Relaxed point defects in AlSi23C23N (Cm)

Each is one defect in a periodic cell, named by the atoms that it adds and removes. Nearby atoms may have rearranged, and its site needn't be the most stable one. Unless it was free, the lattice is the bulk crystal's, which may come from another functional.

N in place of one Si atom (Al3C69N4Si68, charge -3), loosely relaxed in r2SCAN:
144
Lattice="10.6675 0 -0.0001 5.3338 9.2397 -0.0001 -0.0028 0 15.1097" pbc="T T T"
Si 2.729 1.491 0.044
Al 5.337 3.073 -0.001
Al 10.67 6.159 -0.001
Si 8.062 7.741 0.044
C 8.003 1.548 1.867
C 2.708 1.573 1.942
C 10.679 3.072 1.883
C 2.677 4.631 1.873
C 8.01 4.601 1.872
C 5.344 6.16 1.883
C 8.041 7.659 1.942
C 13.337 7.684 1.866
C 5.34 9.235 1.916
C 10.668 9.236 1.899
C 5.363 3.084 1.973
C 10.697 6.149 1.973
Si 9.806 1.51 2.49
Si 4.469 1.554 2.54
Si 1.791 3.082 2.51
Si 7.118 3.077 2.526
Si 4.468 4.619 2.513
Si 9.802 4.615 2.512
Si 7.124 6.151 2.51
Si 12.452 6.157 2.526
Si 4.472 7.723 2.49
Si 9.802 7.681 2.539
Si 7.114 9.237 2.469
Si 12.445 9.236 2.486
C 4.457 1.533 4.432
C 9.781 1.545 4.404
C 1.783 3.088 4.409
C 7.134 3.077 4.422
C 4.447 4.623 4.415
C 9.781 4.612 4.414
C 7.117 6.146 4.409
C 12.467 6.158 4.422
C 4.447 7.69 4.404
C 9.791 7.701 4.431
C 7.129 9.237 4.406
C 12.456 9.237 4.391
Si 0.897 1.535 5.02
Si 6.233 1.538 5.035
Si 3.563 3.079 5.036
Si 8.903 3.076 5.044
Si 6.228 4.615 5.037
Si 11.562 4.621 5.037
Si 3.57 6.16 5.044
Si 8.897 6.158 5.036
Si 6.231 7.701 5.019
Si 11.567 7.698 5.035
Si 8.896 9.238 5.044
Si 14.233 9.238 5.018
C 0.893 1.54 6.913
C 6.229 1.542 6.92
C 3.558 3.078 6.926
C 8.897 3.08 6.934
C 6.224 4.618 6.928
C 11.559 4.618 6.928
C 3.563 6.156 6.934
C 8.892 6.158 6.926
C 6.227 7.697 6.913
C 11.563 7.695 6.921
C 8.899 9.238 6.93
C 14.219 9.238 6.909
Si 15.998 9.238 7.537
Si 5.346 -0.001 7.565
Si 2.67 1.533 7.566
Si 8 1.541 7.557
Si 5.335 3.079 7.567
Si 10.674 3.075 7.568
Si 2.668 4.615 7.565
Si 8.002 4.622 7.565
Si 5.34 6.163 7.568
Si 10.669 6.158 7.567
Si 8.004 7.704 7.565
Si 13.335 7.697 7.557
C 10.636 0 9.407
C 2.659 1.53 9.441
C 7.99 1.547 9.438
C 7.993 7.707 9.441
C 13.325 7.69 9.439
C 10.685 9.238 9.437
C 5.328 3.087 9.461
C 10.667 3.068 9.466
C 2.66 4.609 9.45
C 7.995 4.627 9.45
C 5.334 6.169 9.465
C 10.662 6.151 9.461
Si 0.88 1.494 10.084
Si 6.217 1.543 10.098
Si 3.543 3.06 10.095
Si 8.878 3.08 10.079
Si 6.22 4.634 10.097
Si 11.552 4.601 10.098
Si 8.876 6.176 10.094
Si 14.211 6.153 10.079
Si 6.21 7.741 10.082
Si 11.552 7.693 10.098
Si 8.896 9.238 10.129
Si 14.195 9.237 10.067
C 0.795 1.343 11.946
C 8.855 3.093 11.943
C 14.184 6.135 11.944
C 6.124 7.892 11.945
C 9 9.238 11.903
C 14.125 9.237 11.925
C 6.218 1.586 11.994
C 3.554 3.062 11.968
C 11.543 4.55 11.993
C 6.214 4.692 11.993
C 8.882 6.177 11.969
C 11.555 7.649 11.992
Si 4.4 1.478 12.588
Si 9.719 1.504 12.565
Si 1.776 2.929 12.595
Si 7.111 3.119 12.577
Si 4.418 4.62 12.593
Si 9.752 4.612 12.592
Si 12.443 6.112 12.577
Si 7.107 6.307 12.595
Si 15.046 7.726 12.562
Si 9.733 7.756 12.589
N 6.133 9.234 12.612
Si 12.398 9.237 12.575
C 9.734 1.599 14.421
N 7.179 3.096 14.443
C 9.754 4.565 14.447
C 4.419 4.668 14.447
N 12.512 6.134 14.443
C 15.068 7.634 14.419
C 4.437 1.492 14.458
C 1.781 3.035 14.487
C 7.114 6.198 14.487
C 9.77 7.742 14.459
C 12.435 9.235 14.469
Al 5.456 9.236 14.88
N 7.293 9.236 14.902
Si 8.04 1.532 15.081
Si 10.645 3.059 15.08
Si 2.697 4.592 15.084
Si 8.031 4.639 15.083
Si 5.31 6.172 15.08
Si 13.373 7.699 15.08
Si 10.637 9.236 15.093

N in place of one Si atom (Al3C69N4Si68, charge -2, atomic moments summing to 0.6 μB), loosely relaxed in r2SCAN:
144
Lattice="10.6675 0 -0.0001 5.3338 9.2397 -0.0001 -0.0028 0 15.1097" pbc="T T T"
Si 2.715 1.481 0.035
Al 5.331 3.069 0.002
Al 10.665 6.163 0.002
Si 8.047 7.749 0.035
C 8 1.549 1.871
C 2.696 1.561 1.933
C 10.674 3.073 1.887
C 2.672 4.629 1.873
C 8.006 4.603 1.872
C 5.339 6.159 1.887
C 8.029 7.671 1.934
C 13.334 7.683 1.87
C 10.666 9.236 1.897
C 5.358 3.082 1.972
C 10.691 6.151 1.972
C 5.336 9.236 1.952
Si 9.798 1.519 2.508
Si 4.463 1.55 2.537
Si 1.787 3.079 2.51
Si 7.112 3.079 2.53
Si 4.464 4.616 2.516
Si 9.797 4.618 2.516
Si 7.12 6.154 2.51
Si 12.446 6.155 2.529
Si 4.463 7.714 2.507
Si 9.796 7.684 2.538
Si 7.114 9.237 2.501
Si 12.441 9.236 2.49
C 4.455 1.533 4.429
C 9.778 1.546 4.412
C 1.782 3.087 4.407
C 7.132 3.078 4.423
C 4.444 4.623 4.416
C 9.778 4.613 4.416
C 7.115 6.148 4.407
C 12.465 6.157 4.423
C 4.444 7.688 4.412
C 9.788 7.702 4.429
C 7.127 9.237 4.416
C 12.455 9.237 4.392
Si 0.896 1.538 5.024
Si 6.231 1.538 5.033
Si 3.562 3.078 5.035
Si 8.9 3.078 5.047
Si 6.226 4.615 5.036
Si 11.56 4.62 5.035
Si 3.566 6.158 5.047
Si 8.895 6.159 5.035
Si 6.229 7.698 5.023
Si 11.564 7.698 5.033
Si 8.897 9.238 5.045
Si 14.23 9.238 5.022
C 0.894 1.541 6.915
C 6.23 1.541 6.92
C 3.56 3.079 6.925
C 8.896 3.081 6.936
C 6.225 4.617 6.928
C 11.559 4.619 6.928
C 3.561 6.155 6.936
C 8.893 6.157 6.925
C 6.227 7.695 6.915
C 11.563 7.695 6.921
C 8.902 9.238 6.929
C 14.218 9.238 6.911
Si 15.998 9.239 7.528
Si 5.349 -0.001 7.562
Si 2.675 1.534 7.556
Si 8.002 1.54 7.555
Si 5.337 3.078 7.563
Si 10.674 3.077 7.562
Si 2.668 4.614 7.561
Si 8.002 4.623 7.561
Si 5.339 6.161 7.562
Si 10.67 6.159 7.563
Si 8.008 7.704 7.555
Si 13.335 7.698 7.556
C 2.672 1.53 9.432
C 7.995 1.544 9.442
C 2.663 4.609 9.449
C 7.998 4.627 9.449
C 8.005 7.706 9.432
C 13.329 7.693 9.443
C 10.689 9.238 9.437
C 15.976 9.238 9.402
C 5.333 3.087 9.461
C 10.671 3.066 9.462
C 5.337 6.17 9.463
C 10.666 6.15 9.46
Si 0.896 1.497 10.045
Si 6.229 7.738 10.043
Si 6.22 1.542 10.094
Si 3.547 3.061 10.087
Si 8.882 3.081 10.069
Si 6.223 4.632 10.091
Si 11.556 4.604 10.091
Si 8.881 6.174 10.087
Si 14.214 6.154 10.068
Si 11.554 7.694 10.094
Si 8.904 9.237 10.119
Si 14.203 9.238 10.068
C 0.812 1.34 11.923
C 8.866 3.096 11.94
C 14.198 6.136 11.939
C 6.143 7.894 11.921
C 8.993 9.238 11.899
C 14.154 9.238 11.945
C 6.223 1.583 11.993
C 3.542 3.055 11.964
C 11.547 4.551 11.991
C 6.216 4.685 11.99
C 8.875 6.181 11.965
C 11.56 7.652 11.992
N 6.229 9.235 12.527
Si 4.402 1.475 12.588
Si 9.706 1.531 12.588
Si 1.774 2.942 12.607
Si 7.115 3.115 12.582
Si 4.418 4.613 12.595
Si 9.752 4.62 12.596
Si 12.448 6.119 12.58
Si 7.107 6.29 12.606
Si 15.039 7.705 12.587
Si 9.734 7.76 12.589
Si 12.406 9.236 12.585
C 9.741 1.591 14.435
N 7.179 3.094 14.443
C 9.751 4.565 14.446
C 4.416 4.668 14.446
N 12.513 6.136 14.442
C 15.075 7.642 14.434
C 4.428 1.488 14.456
C 1.775 3.035 14.488
C 7.108 6.197 14.487
C 9.76 7.746 14.456
C 12.435 9.236 14.474
N 7.255 9.236 14.829
Al 5.419 9.236 15.014
Si 8.034 1.533 15.09
Si 10.643 3.065 15.091
Si 2.695 4.591 15.09
Si 8.029 4.64 15.089
Si 5.309 6.166 15.09
Si 13.368 7.697 15.089
Si 10.634 9.236 15.096

C in place of one Al atom (Al2C70N3Si69, charge +1), loosely relaxed in r2SCAN:
144
Lattice="10.6675 0 -0.0001 5.3338 9.2397 -0.0001 -0.0028 0 15.1097" pbc="T T T"
Si 7.98 1.509 0.022
Si 10.685 3.007 0.031
Al 5.332 3.11 0.007
Si 2.708 4.625 -0.001
Al 10.666 6.128 0.006
Si 5.351 6.229 0.031
Si 13.316 7.728 0.021
C 15.57 9.238 0.148
C 10.539 -0.001 1.648
C 2.641 1.529 1.843
C 7.976 7.708 1.843
C 7.955 1.558 1.883
C 10.66 3.079 1.903
C 7.984 4.602 1.877
C 13.318 4.634 1.878
C 5.326 6.158 1.903
C 13.288 7.679 1.882
C 10.644 9.239 1.879
C 5.32 3.084 1.964
C 10.653 6.154 1.964
Si 7.075 9.238 2.424
Si 7.071 -0.001 2.516
Si 4.432 1.543 2.514
Si 9.743 1.563 2.486
Si 7.07 3.09 2.545
Si 12.438 3.077 2.504
Si 4.438 4.614 2.53
Si 9.772 4.625 2.53
Si 12.404 6.148 2.545
Si 7.104 6.161 2.503
Si 9.766 7.696 2.514
Si 15.076 7.674 2.486
C 1.73 -0.001 4.337
C 7.095 0 4.398
C 4.419 1.535 4.405
C 9.765 1.527 4.374
C 7.107 3.079 4.424
C 12.44 3.08 4.393
C 4.43 4.63 4.417
C 9.764 4.61 4.417
C 7.106 6.159 4.393
C 12.441 6.16 4.424
C 9.754 7.704 4.405
C 15.099 7.713 4.373
Si 3.527 0 5.012
Si 8.874 0.001 5.022
Si 6.202 1.541 5.032
Si 11.542 1.541 5.009
Si 3.546 3.083 5.035
Si 8.881 3.077 5.037
Si 6.214 4.623 5.038
Si 11.547 4.617 5.037
Si 8.88 6.158 5.035
Si 14.215 6.165 5.037
Si 6.208 7.699 5.009
Si 11.537 7.7 5.032
C 3.537 0.001 6.912
C 8.887 0.001 6.912
C 6.216 1.54 6.921
C 11.551 1.54 6.906
C 3.551 3.084 6.925
C 8.893 3.072 6.927
C 6.222 4.623 6.929
C 11.556 4.618 6.929
C 3.559 6.169 6.927
C 8.885 6.156 6.925
C 6.217 7.701 6.906
C 11.549 7.701 6.921
Si 0 0.001 7.545
Si 5.325 0.001 7.546
Si 2.659 1.544 7.549
Si 7.997 1.538 7.549
Si 7.993 7.698 7.548
Si 13.331 7.705 7.549
Si 5.331 3.082 7.554
Si 10.67 3.078 7.559
Si 8.002 4.614 7.558
Si 13.336 4.628 7.558
Si 5.337 6.165 7.559
Si 10.664 6.16 7.554
C 0.008 0.001 9.45
C 5.341 0.001 9.448
C 2.671 1.546 9.447
C 8.006 1.536 9.445
C 8.005 7.696 9.446
C 13.34 7.706 9.445
C 5.34 3.082 9.452
C 10.683 3.077 9.469
C 2.679 4.634 9.461
C 8.013 4.607 9.461
C 5.349 6.164 9.469
C 10.674 6.16 9.452
Si 3.561 0 10.059
Si 8.897 0 10.062
Si 0.902 1.532 10.086
Si 6.23 1.543 10.068
Si 3.563 3.086 10.076
Si 8.903 3.06 10.08
Si 6.236 4.612 10.081
Si 11.57 4.628 10.081
Si 3.57 6.18 10.08
Si 8.897 6.154 10.076
Si 6.236 7.707 10.085
Si 11.564 7.697 10.068
C 3.578 0 11.929
C 8.892 0 11.954
C 0.915 1.525 12.002
C 6.24 1.546 11.974
C 8.918 3.038 11.991
C 3.57 3.096 11.967
C 6.246 4.606 11.99
C 11.579 4.633 11.991
C 8.905 6.144 11.966
C 3.584 6.201 11.99
C 6.25 7.714 12
C 11.574 7.693 11.974
Si 7.116 -0.001 12.576
Si 4.45 1.539 12.585
Si 9.809 1.477 12.621
Si 1.798 3.082 12.592
Si 7.146 3.066 12.576
Si 4.457 4.643 12.601
Si 9.79 4.595 12.6
Si 7.132 6.156 12.591
Si 12.48 6.172 12.577
Si 9.784 7.7 12.586
Si 15.144 7.761 12.619
Si 7.168 9.239 12.615
C 4.437 1.512 14.437
N 7.214 3.053 14.445
N 12.55 6.183 14.445
C 9.772 7.725 14.437
N 7.293 9.237 14.404
C 7.089 0 14.466
C 1.785 3.073 14.474
C 9.763 4.481 14.454
C 4.43 4.755 14.455
C 7.121 6.163 14.472
C 9.836 1.319 14.587
C 15.174 7.918 14.585
Si 2.699 1.51 15.063
Si 8.039 4.609 15.107
Si 8.032 7.724 15.064
Si 10.624 9.238 15.089

Al in place of one N atom (Al4C69N2Si69, charge +2, atomic moments summing to 0.9 μB), loosely relaxed in r2SCAN:
144
Lattice="10.6675 0 -0.0001 5.3338 9.2397 -0.0001 -0.0028 0 15.1097" pbc="T T T"
Al 5.343 3.089 0.016
Al 10.681 6.149 0.017
Si 10.718 9.236 0.064
Si 2.68 1.842 0.185
Si 8.024 7.39 0.184
C 5.34 -0.001 1.921
C 8.022 1.543 1.872
C 10.68 3.087 1.891
C 8.008 4.593 1.88
C 13.341 4.645 1.881
C 5.347 6.15 1.891
C 13.356 7.695 1.872
C 0.055 0 1.953
C 2.691 1.582 1.988
C 5.359 3.072 1.966
C 10.693 6.166 1.967
C 8.025 7.656 1.987
Si 7.136 0 2.521
Si 9.813 1.536 2.523
Si 7.12 3.066 2.546
Si 4.462 4.613 2.534
Si 9.796 4.626 2.534
Si 12.455 6.174 2.547
Si 4.48 7.703 2.523
Si 1.792 0 2.561
Si 4.483 1.561 2.578
Si 12.436 3.124 2.565
Si 7.103 6.115 2.565
Si 9.817 7.679 2.579
C 1.802 -0.001 4.437
C 7.126 0.001 4.405
C 4.456 1.535 4.445
C 9.787 1.545 4.411
C 7.13 3.073 4.424
C 12.447 3.097 4.431
C 4.445 4.623 4.418
C 9.779 4.618 4.418
C 7.113 6.142 4.431
C 12.462 6.168 4.425
C 4.453 7.696 4.411
C 9.79 7.705 4.446
Si 8.903 0.001 5.031
Si 0.895 1.543 5.04
Si 6.236 1.538 5.048
Si 3.562 3.085 5.047
Si 8.899 3.079 5.045
Si 6.222 4.606 5.046
Si 11.557 4.635 5.045
Si 3.564 6.162 5.045
Si 8.895 6.156 5.048
Si 6.228 7.697 5.04
Si 11.57 7.704 5.049
Si 3.569 0.001 5.065
C 3.559 0.001 6.946
C 8.89 0.001 6.92
C 6.227 1.538 6.933
C 11.554 1.546 6.927
C 3.554 3.083 6.931
C 8.888 3.081 6.928
C 6.219 4.611 6.926
C 11.553 4.631 6.925
C 8.888 6.159 6.932
C 14.22 6.161 6.928
C 6.22 7.694 6.927
C 11.56 7.705 6.934
Si 10.663 0.002 7.538
Si 2.665 1.545 7.545
Si 8.002 1.54 7.549
Si 10.661 3.095 7.54
Si 7.994 4.619 7.548
Si 13.328 4.624 7.547
Si 5.326 6.148 7.54
Si 7.998 7.698 7.545
Si 13.336 7.703 7.549
Si 5.338 0.003 7.556
Si 5.331 3.077 7.553
Si 10.666 6.166 7.553
C 10.658 0.001 9.437
C 2.653 1.546 9.443
C 7.995 1.539 9.445
C 10.647 3.105 9.431
C 7.984 4.622 9.442
C 13.317 4.621 9.442
C 5.313 6.136 9.431
C 7.987 7.696 9.443
C 13.328 7.703 9.445
C 5.331 0.001 9.464
C 5.323 3.075 9.452
C 10.657 6.167 9.452
Si 3.541 0.001 10.019
Si 11.528 1.57 10.006
Si 8.872 3.085 10.049
Si 14.205 6.156 10.049
Si 6.195 7.671 10.006
Si 8.88 0.001 10.062
Si 6.223 1.545 10.059
Si 3.542 3.088 10.051
Si 6.212 4.61 10.065
Si 11.546 4.631 10.065
Si 8.876 6.153 10.051
Si 11.556 7.696 10.059
C 3.537 0 11.948
C 11.501 1.601 11.894
C 3.537 3.095 11.947
C 8.866 3.085 11.934
C 8.872 6.146 11.948
C 14.201 6.155 11.934
C 6.167 7.639 11.893
C 8.88 0 11.956
C 6.226 1.543 11.976
C 6.211 4.605 11.978
C 11.545 4.635 11.978
C 11.562 7.695 11.976
Si 1.609 -0.001 12.278
Si 4.458 1.604 12.53
Si 9.794 7.635 12.53
Si 9.746 1.558 12.574
Si 7.123 3.08 12.572
Si 12.435 3.097 12.578
Si 4.425 4.635 12.588
Si 9.759 4.603 12.587
Si 7.101 6.142 12.578
Si 12.459 6.157 12.572
Si 15.08 7.681 12.573
Si 12.449 9.238 12.584
Al 8.398 9.236 14.008
C 4.376 1.465 14.441
C 9.792 1.592 14.429
N 7.183 3.025 14.437
C 9.735 4.576 14.44
C 4.401 4.663 14.441
N 12.523 6.208 14.437
C 4.466 7.647 14.428
C 9.717 7.771 14.441
C 12.416 3.201 14.47
C 7.083 6.035 14.47
C 12.456 9.238 14.471
Al 0.081 0.002 15.099
Si 8.064 1.518 15.103
Si 10.64 3.103 15.108
Si 8.024 4.55 15.106
Si 13.359 4.686 15.107
Si 5.307 6.133 15.107
Si 13.4 7.718 15.104

Al in place of one N atom (Al4C69N2Si69, charge +4), loosely relaxed in r2SCAN:
144
Lattice="10.6675 0 -0.0001 5.3338 9.2397 -0.0001 -0.0028 0 15.1097" pbc="T T T"
Al 10.602 0 0.038
Si 8.038 1.526 0.006
Al 5.357 3.119 0.032
Si 10.628 3.095 0.012
Si 8.023 4.545 0.004
Si 13.358 4.693 0.004
Si 5.294 6.141 0.011
Al 10.693 6.119 0.032
Si 13.375 7.709 0.005
Si 10.727 9.238 0.089
Si 2.762 1.919 0.206
Si 8.099 7.312 0.206
C 5.332 -0.001 1.93
C 8.002 1.545 1.878
C 10.66 3.086 1.896
C 7.99 4.596 1.88
C 13.323 4.64 1.881
C 5.325 6.151 1.895
C 13.337 7.692 1.878
C 2.672 1.563 1.96
C 5.339 3.071 1.972
C 10.674 6.168 1.972
C 8.006 7.674 1.959
C 5.36 9.238 1.969
Si 7.129 -0.001 2.538
Si 9.788 1.543 2.543
Si 4.443 4.613 2.547
Si 9.778 4.626 2.547
Si 4.455 7.695 2.542
Si 1.761 0 2.566
Si 4.479 1.553 2.589
Si 7.103 3.066 2.559
Si 12.408 3.126 2.568
Si 7.074 6.112 2.567
Si 12.438 6.172 2.559
Si 9.813 7.687 2.589
C 1.787 0 4.43
C 7.113 0 4.413
C 4.438 1.535 4.446
C 9.77 1.546 4.42
C 7.114 3.075 4.43
C 12.436 3.091 4.427
C 4.431 4.624 4.423
C 9.764 4.617 4.423
C 7.102 6.148 4.426
C 12.448 6.165 4.43
C 9.772 7.706 4.446
C 15.104 7.694 4.419
Si 8.889 0.001 5.041
Si 11.546 1.543 5.043
Si 6.209 4.608 5.049
Si 11.543 4.633 5.049
Si 6.213 7.698 5.042
Si 3.553 0.001 5.066
Si 6.223 1.538 5.053
Si 3.549 3.086 5.05
Si 8.883 3.08 5.054
Si 8.882 6.155 5.05
Si 14.217 6.161 5.054
Si 11.557 7.703 5.053
C 3.545 0.001 6.947
C 8.877 0.001 6.927
C 6.214 1.538 6.937
C 11.543 1.545 6.93
C 3.543 3.083 6.933
C 8.875 3.081 6.935
C 6.208 4.614 6.928
C 11.542 4.627 6.929
C 8.877 6.158 6.933
C 14.209 6.161 6.935
C 6.21 7.696 6.93
C 11.548 7.703 6.937
Si 10.651 0.001 7.535
Si 2.653 1.546 7.538
Si 7.99 1.54 7.55
Si 10.649 3.093 7.539
Si 7.983 4.619 7.547
Si 13.317 4.624 7.547
Si 5.316 6.15 7.539
Si 7.988 7.696 7.537
Si 5.326 0.002 7.55
Si 5.321 3.079 7.551
Si 10.655 6.164 7.55
Si 13.325 7.702 7.55
C 10.649 0.001 9.444
C 2.644 1.549 9.447
C 7.984 1.538 9.448
C 10.639 3.103 9.443
C 7.975 4.62 9.443
C 13.308 4.622 9.443
C 5.305 6.138 9.442
C 7.979 7.693 9.446
C 13.318 7.703 9.448
C 5.322 0.001 9.473
C 5.315 3.077 9.453
C 10.65 6.165 9.453
Si 3.533 0.001 9.977
Si 11.519 1.57 9.989
Si 3.537 3.096 10.042
Si 8.86 3.083 10.047
Si 8.871 6.145 10.042
Si 14.194 6.157 10.047
Si 6.187 7.67 9.988
Si 8.865 0 10.06
Si 6.216 1.549 10.053
Si 6.206 4.609 10.062
Si 11.54 4.631 10.062
Si 11.55 7.691 10.054
C 11.503 1.593 11.929
C 3.532 3.104 11.944
C 8.861 3.081 11.936
C 8.867 6.137 11.944
C 14.195 6.159 11.935
C 6.17 7.647 11.927
C 3.516 0.001 11.971
C 8.87 0 11.958
C 6.221 1.546 11.978
C 6.206 4.609 11.98
C 11.54 4.632 11.981
C 11.554 7.694 11.978
Si 1.621 -0.001 12.15
Si 4.465 1.632 12.512
Si 9.798 7.608 12.513
Si 9.725 1.552 12.577
Si 7.118 3.084 12.566
Si 12.438 3.105 12.571
Si 4.422 4.645 12.584
Si 9.756 4.595 12.584
Si 7.104 6.133 12.571
Si 12.453 6.154 12.566
Si 15.06 7.687 12.576
Si 12.439 9.238 12.585
Al 3.145 -0.001 13.958
C 4.366 1.47 14.446
C 9.763 1.601 14.432
N 7.164 3.039 14.437
C 9.729 4.572 14.441
C 4.394 4.667 14.44
N 12.506 6.193 14.437
C 4.434 7.638 14.43
C 9.699 7.769 14.447
C 12.413 3.164 14.468
C 7.078 6.07 14.468
C 12.44 9.237 14.474

Al in place of one N atom (Al4C69N2Si69, charge -2), relaxed in r2SCAN:
144
Lattice="10.6675 0 -0.0001 5.3338 9.2397 -0.0001 -0.0028 0 15.1097" pbc="T T T"
Al 5.361 3.114 0.008
Al 10.685 6.13 0.006
Si 2.821 1.763 0.074
Si 8.138 7.468 0.082
Al 15.606 9.226 0.148
C 5.323 0 1.899
C 7.987 1.554 1.877
C 10.674 3.069 1.898
C 8.006 4.591 1.88
C 13.339 4.648 1.88
C 5.339 6.17 1.898
C 13.319 7.685 1.877
C 2.708 1.592 1.968
C 5.355 3.092 1.979
C 10.687 6.148 1.977
C 8.039 7.646 1.969
C 10.621 -0.001 2.068
Si 1.776 0 2.486
Si 7.103 0.001 2.497
Si 7.106 3.081 2.542
Si 12.453 3.1 2.527
Si 4.458 4.624 2.521
Si 9.792 4.617 2.521
Si 7.119 6.139 2.529
Si 12.438 6.16 2.541
Si 9.767 1.542 2.554
Si 4.469 1.561 2.553
Si 9.803 7.68 2.553
Si 15.1 7.698 2.556
C 1.791 0 4.412
C 7.118 0.001 4.4
C 4.457 1.536 4.441
C 9.768 1.562 4.442
C 7.125 3.08 4.43
C 12.443 3.095 4.419
C 4.439 4.626 4.421
C 9.774 4.615 4.42
C 7.109 6.145 4.421
C 12.458 6.161 4.43
C 4.434 7.679 4.443
C 9.79 7.706 4.441
Si 3.559 0.002 5.044
Si 8.892 0.002 5.031
Si 0.891 1.543 5.027
Si 6.231 1.541 5.039
Si 3.558 3.082 5.034
Si 6.22 4.614 5.039
Si 11.554 4.627 5.039
Si 8.892 6.16 5.034
Si 6.225 7.699 5.027
Si 11.564 7.702 5.039
Si 8.889 3.089 5.058
Si 3.554 6.153 5.058
C 3.562 0.001 6.93
C 8.888 0.001 6.921
C 6.232 1.541 6.924
C 11.555 1.546 6.917
C 3.557 3.083 6.922
C 8.884 3.087 6.937
C 6.22 4.613 6.923
C 11.555 4.628 6.923
C 8.891 6.158 6.922
C 14.218 6.154 6.938
C 6.221 7.695 6.918
C 11.566 7.7 6.924
Si -0.001 0.002 7.542
Si 5.349 0.001 7.545
Si 2.667 1.544 7.544
Si 10.662 3.094 7.544
Si 5.328 6.148 7.546
Si 8.001 7.698 7.545
Si 8.004 1.542 7.558
Si 5.333 3.077 7.557
Si 7.996 4.625 7.559
Si 13.329 4.617 7.559
Si 10.667 6.166 7.557
Si 13.338 7.702 7.558
C -0.002 0.001 9.427
C 5.364 0.001 9.419
C 2.666 1.546 9.422
C 8.006 1.541 9.444
C 5.332 3.073 9.448
C 10.654 3.106 9.419
C 7.991 4.628 9.446
C 13.325 4.613 9.446
C 5.32 6.135 9.42
C 10.666 6.168 9.449
C 7.999 7.696 9.423
C 13.339 7.7 9.445
Si 3.58 0.001 10.017
Si 11.544 1.566 10.029
Si 6.209 7.674 10.029
Si 8.896 0 10.076
Si 6.232 1.539 10.076
Si 3.55 3.072 10.078
Si 8.884 3.088 10.064
Si 6.217 4.611 10.078
Si 11.55 4.626 10.078
Si 3.549 6.151 10.063
Si 8.884 6.167 10.078
Si 11.565 7.701 10.077
C 3.613 0.001 11.843
C 11.528 1.595 11.871
C 8.88 3.087 11.935
C 14.211 6.151 11.934
C 6.191 7.643 11.87
C 8.896 0 11.958
C 6.234 1.542 11.967
C 3.553 3.074 11.959
C 6.218 4.606 11.971
C 11.55 4.632 11.972
C 8.886 6.166 11.959
C 11.566 7.697 11.968
Si 7.116 9.238 12.305
Si 7.118 -0.001 12.59
Si 4.44 1.524 12.597
Si 9.781 1.549 12.589
Si 1.776 3.079 12.59
Si 7.123 3.075 12.575
Si 4.431 4.62 12.599
Si 9.767 4.616 12.599
Si 7.109 6.159 12.588
Si 12.453 6.16 12.577
Si 4.443 7.688 12.587
Si 9.769 7.716 12.596
C 4.523 1.539 14.44
C 9.673 1.653 14.435
N 7.164 3.075 14.429
C 9.746 4.556 14.447
C 4.409 4.68 14.447
N 12.49 6.161 14.43
C 14.991 7.574 14.43
C 9.837 7.71 14.442
Al 1.712 0.004 14.486
C 7.1 -0.001 14.47
C 12.437 3.198 14.474
C 7.099 6.039 14.47
Si 5.301 0.001 15.094
Si 7.993 1.552 15.087
Si 10.652 3.075 15.099
Si 8.026 4.571 15.09
Si 2.691 4.664 15.089
Si 5.314 6.161 15.097
Si 13.314 7.682 15.087
